Relaxed surfaces of CoIr3 (Pm-3m)

Miller indices refer to the conventional cell with roughly a = 3.8 Å. A slab's termination, or an adsorbate's site, needn't be the most stable one. Unless it was free, the lattice is the bulk crystal's, which may come from another functional.

A (111) slab (10 Co and 30 Ir atoms), relaxed in r2SCAN:
40
Lattice="5.3587 0 0 0 9.2533 0 0 0 23.0573" pbc="T T F"
Co 0 0.008 7.243
Ir 1.312 2.317 7.204
Ir 4.047 2.317 7.204
Ir 0 4.606 7.205
Co 2.679 4.634 7.243
Ir 1.368 6.943 7.204
Ir 3.991 6.943 7.204
Ir 2.679 9.233 7.205
Ir 1.336 0.764 9.338
Ir 4.022 0.764 9.338
Ir 2.679 3.085 9.323
Ir 1.343 5.391 9.338
Ir 4.016 5.391 9.338
Ir 0 7.712 9.323
Co 0 3.076 9.357
Co 2.679 7.702 9.357
Ir 0 1.523 11.529
Co 2.679 1.523 11.529
Ir 1.34 3.837 11.529
Ir 4.019 3.837 11.529
Co 0 6.15 11.529
Ir 2.679 6.15 11.529
Ir 1.34 8.463 11.529
Ir 4.019 8.463 11.529
Ir 1.336 2.283 13.719
Ir 4.022 2.283 13.719
Ir 0 4.588 13.734
Co 2.679 4.598 13.701
Ir 1.343 6.909 13.719
Ir 4.016 6.909 13.719
Co 0 9.224 13.701
Ir 2.679 9.215 13.734
Co 0 3.039 15.814
Co 2.679 7.666 15.814
Ir 1.312 0.73 15.853
Ir 4.047 0.73 15.853
Ir 2.679 3.067 15.852
Ir 1.368 5.357 15.853
Ir 3.991 5.357 15.853
Ir 0 7.694 15.852

A (110) slab (8 Co and 24 Ir atoms), relaxed in r2SCAN:
32
Lattice="5.3587 0 0 0 7.5437 0 0 0 25.0373" pbc="T T F"
Ir 1.301 5.658 7.333
Ir 4.058 5.658 7.333
Co 0 3.823 8.603
Ir 2.679 3.802 8.564
Co 0 7.492 8.603
Ir 2.679 7.514 8.564
Ir 1.344 1.886 9.704
Ir 4.015 1.886 9.704
Ir 1.344 5.658 9.907
Ir 4.015 5.658 9.907
Ir 0 0.012 11.202
Co 2.679 0.034 11.209
Co 2.679 3.737 11.209
Ir 0 3.76 11.202
Ir 1.342 1.886 12.485
Ir 4.016 1.886 12.485
Ir 1.337 5.658 12.552
Ir 4.022 5.658 12.552
Co 0 3.806 13.828
Ir 2.679 3.784 13.835
Co 0 7.509 13.828
Ir 2.679 7.532 13.835
Ir 1.336 1.886 15.131
Ir 4.023 1.886 15.131
Ir 1.336 5.658 15.334
Ir 4.023 5.658 15.334
Co 2.679 0.051 16.434
Co 2.679 3.721 16.434
Ir 0 0.03 16.472
Ir 0 3.742 16.472
Ir 1.378 1.886 17.705
Ir 3.981 1.886 17.705

A (100) slab (6 Co and 18 Ir atoms), relaxed in r2SCAN with the first 8 atoms held:
24
Lattice="5.3587 0 0 0 5.3587 0 0 0 23.7497" pbc="T T F"
Co 0 0 10.932
Ir 2.679 0 10.932
Ir 0 2.679 10.932
Co 2.679 2.679 10.932
Ir 1.34 1.34 12.818
Ir 4.019 1.34 12.818
Ir 1.34 4.019 12.818
Ir 4.019 4.019 12.818
Ir 2.679 0 7.209
Ir 0 2.679 7.209
Co 0 0 7.279
Co 2.679 2.679 7.279
Ir 1.34 1.34 9.017
Ir 4.019 1.34 9.017
Ir 1.34 4.019 9.017
Ir 4.019 4.019 9.017
Co 0 0 14.696
Ir 2.679 0 14.728
Ir 0 2.679 14.728
Co 2.679 2.679 14.696
Ir 1.34 1.34 16.522
Ir 4.019 1.34 16.522
Ir 1.34 4.019 16.522
Ir 4.019 4.019 16.522

A (221) slab (18 Co and 54 Ir atoms), relaxed in r2SCAN with the first 32 atoms held:
72
Lattice="8.4651 0 0 3.3613 10.1509 0 0 0 25.0341" pbc="T T F"
Ir 4.248 0.021 10.311
Ir 5.088 2.558 10.311
Ir 5.929 5.096 10.311
Ir 6.769 7.634 10.311
Ir 2.552 1.997 10.941
Co 3.392 4.534 10.941
Ir 4.233 7.072 10.941
Co 5.073 9.61 10.941
Ir 8.481 1.435 11.572
Ir 9.321 3.973 11.572
Ir 10.161 6.51 11.572
Ir 11.002 9.048 11.572
Ir 5.944 0.873 12.202
Co 6.784 3.411 12.202
Ir 7.625 5.949 12.202
Co 8.465 8.487 12.202
Ir 3.408 0.312 12.832
Ir 4.248 2.849 12.832
Ir 5.088 5.387 12.832
Ir 5.929 7.925 12.832
Co 1.712 2.288 13.462
Ir 2.552 4.826 13.462
Co 3.392 7.363 13.462
Ir 4.233 9.901 13.462
Ir 7.64 1.726 14.093
Ir 8.481 4.264 14.093
Ir 9.321 6.802 14.093
Ir 10.161 9.339 14.093
Co 5.104 1.165 14.723
Ir 5.944 3.702 14.723
Co 6.784 6.24 14.723
Ir 7.625 8.778 14.723
Ir 7.561 0.317 7.296
Co 8.391 2.829 7.349
Ir 9.241 5.392 7.296
Co 10.072 7.904 7.349
Ir 6.803 4.813 7.85
Ir 8.483 9.888 7.85
Ir 5.958 2.244 7.853
Ir 7.638 7.319 7.853
Co 3.407 1.699 8.514
Ir 4.262 4.237 8.461
Co 5.088 6.775 8.514
Ir 5.943 9.312 8.461
Ir 0.891 1.121 8.987
Ir 1.749 3.662 8.957
Ir 2.572 6.196 8.987
Ir 3.43 8.737 8.957
Co 6.8 0.581 9.725
Ir 7.634 3.117 9.712
Co 8.481 5.657 9.725
Ir 9.315 8.193 9.712
Ir 2.559 0.608 15.33
Ir 3.39 3.144 15.342
Ir 4.24 5.683 15.33
Ir 5.071 8.219 15.342
Co 8.461 0.049 15.965
Co 10.142 5.125 15.965
Ir 9.285 2.585 16.111
Ir 10.966 7.66 16.111
Ir 6.745 2.014 16.566
Ir 7.598 4.589 16.572
Ir 8.426 7.089 16.566
Ir 9.279 9.664 16.572
Co 5.114 4.006 17.149
Co 6.795 9.082 17.149
Ir 4.264 1.447 17.192
Ir 5.944 6.523 17.192
Ir 1.778 0.814 17.762
Ir 2.641 3.449 17.763
Ir 3.459 5.889 17.762
Ir 4.322 8.524 17.763

A (211) slab (8 Co and 24 Ir atoms, net moment 0.1 μB), relaxed in r2SCAN with the first 12 atoms held:
32
Lattice="5.3587 0 0 0 6.553 0 0 0 25.8865" pbc="T T F"
Ir 1.34 2.161 11.015
Ir 4.019 2.161 11.015
Co 0 4.342 11.787
Ir 2.679 4.342 11.787
Ir 1.34 6.523 12.558
Ir 4.019 6.523 12.558
Ir 0 2.151 13.329
Co 2.679 2.151 13.329
Ir 1.34 4.332 14.1
Ir 4.019 4.332 14.1
Co 0 6.513 14.871
Ir 2.679 6.513 14.871
Ir 0 4.448 7.288
Co 2.679 4.411 7.374
Ir 1.365 -0.001 8.007
Ir 3.994 -0.001 8.007
Ir 2.679 2.13 8.63
Co 0 2.177 8.734
Ir 1.346 4.339 9.491
Ir 4.012 4.339 9.491
Ir 0 0.001 10.258
Co 2.679 6.525 10.3
Ir 1.341 2.129 15.612
Ir 4.018 2.129 15.612
Ir 0 4.324 16.386
Co 2.679 4.347 16.373
Ir 1.334 6.506 17.237
Ir 4.024 6.506 17.237
Co 0 2.111 17.838
Ir 2.679 2.179 17.876
Ir 1.324 4.254 18.592
Ir 4.035 4.254 18.592

A (211) slab (16 Co and 48 Ir atoms, net moment 0.4 μB), relaxed in r2SCAN:
64
Lattice="5.3587 0 0 0 13.1061 0 0 0 26.6576" pbc="T T F"
Ir 0 11.03 7.284
Co 2.679 10.98 7.375
Ir 1.369 0.013 8.005
Ir 3.99 0.013 8.005
Ir 1.315 6.599 8.059
Ir 4.044 6.599 8.059
Co 0 8.732 8.729
Ir 2.679 8.67 8.665
Ir 2.679 2.15 8.751
Co 0 2.194 8.794
Ir 1.329 4.368 9.396
Ir 4.029 4.368 9.396
Ir 1.346 10.891 9.485
Ir 4.013 10.891 9.485
Ir 0 0.007 10.258
Ir 0 6.536 10.285
Co 2.679 6.52 10.305
Co 2.679 13.093 10.278
Ir 1.343 2.173 11.016
Ir 4.016 2.173 11.016
Ir 1.342 8.725 11.013
Ir 4.017 8.725 11.013
Ir 2.679 4.368 11.71
Co 0 4.341 11.785
Co 0 10.891 11.814
Ir 2.679 10.895 11.781
Ir 1.347 6.531 12.587
Ir 4.012 6.531 12.587
Ir 1.334 13.067 12.553
Ir 4.024 13.067 12.553
Co 2.679 2.146 13.329
Ir 0 2.154 13.326
Ir 0 8.702 13.331
Co 2.679 8.709 13.329
Ir 1.347 4.325 14.071
Ir 4.012 4.325 14.071
Ir 1.334 10.894 14.105
Ir 4.024 10.894 14.105
Co 0 13.07 14.843
Co 0 6.514 14.873
Ir 2.679 6.487 14.947
Ir 2.679 13.067 14.877
Ir 1.342 2.131 15.645
Ir 4.017 2.131 15.645
Ir 1.343 8.682 15.641
Ir 4.016 8.682 15.641
Ir 0 4.319 16.372
Co 2.679 4.335 16.352
Ir 0 10.848 16.4
Co 2.679 10.869 16.379
Ir 1.346 13.071 17.173
Ir 4.013 13.071 17.173
Ir 1.329 6.487 17.262
Ir 4.029 6.487 17.262
Co 0 2.123 17.928
Co 0 8.661 17.863
Ir 2.679 8.705 17.906
Ir 2.679 2.185 17.992
Ir 1.315 4.257 18.599
Ir 4.044 4.257 18.599
Ir 1.369 10.842 18.653
Ir 3.99 10.842 18.653
Co 2.679 12.981 19.283
Ir 0 12.931 19.374

A (210) slab (14 Co and 42 Ir atoms), relaxed in r2SCAN:
56
Lattice="7.5783 0 0 0 8.4651 0 0 0 26.1386" pbc="T T F"
Ir 5.699 0.83 7.364
Co 7.564 5.114 7.437
Ir 5.758 3.267 8.057
Ir 1.85 3.434 8.114
Ir 7.528 7.614 8.096
Ir 3.827 7.658 8.121
Ir 5.652 5.907 8.808
Ir 1.93 5.966 8.762
Co 0.034 1.68 8.907
Co 3.728 1.672 8.87
Ir 3.808 4.192 9.599
Ir 1.898 8.451 9.639
Ir 7.567 4.189 9.731
Ir 5.686 8.419 9.755
Ir 1.899 2.507 10.541
Ir 5.674 2.512 10.562
Co 0.002 6.736 10.567
Co 3.788 6.727 10.586
Ir 5.668 5.068 11.343
Ir 0.003 0.815 11.392
Ir 3.787 0.82 11.405
Ir 1.904 5.064 11.36
Co 0 3.353 12.242
Co 3.789 3.364 12.221
Ir 1.893 7.587 12.22
Ir 5.688 7.581 12.251
Ir 1.889 1.665 13.069
Ir 5.686 1.665 13.069
Ir 0.004 5.898 13.069
Ir 3.785 5.898 13.069
Ir 1.894 4.209 13.919
Ir 5.688 4.214 13.887
Co 0 8.442 13.896
Co 3.789 8.431 13.918
Ir 0.003 2.516 14.747
Ir 3.787 2.51 14.733
Ir 1.904 6.732 14.778
Ir 5.668 6.728 14.795
Ir 1.899 0.824 15.597
Ir 5.674 0.819 15.577
Co 0.002 5.06 15.571
Co 3.788 5.068 15.553
Ir 5.686 3.376 16.384
Ir 7.567 7.607 16.408
Ir 1.898 3.345 16.499
Ir 3.808 7.603 16.54
Co 0.034 1.65 17.232
Co 3.728 1.658 17.268
Ir 5.652 5.889 17.33
Ir 1.93 5.83 17.377
Ir 3.827 4.138 18.018
Ir 7.528 4.182 18.043
Ir 1.85 8.362 18.025
Ir 5.758 0.063 18.082
Co 7.564 6.682 18.701
Ir 5.699 2.501 18.774
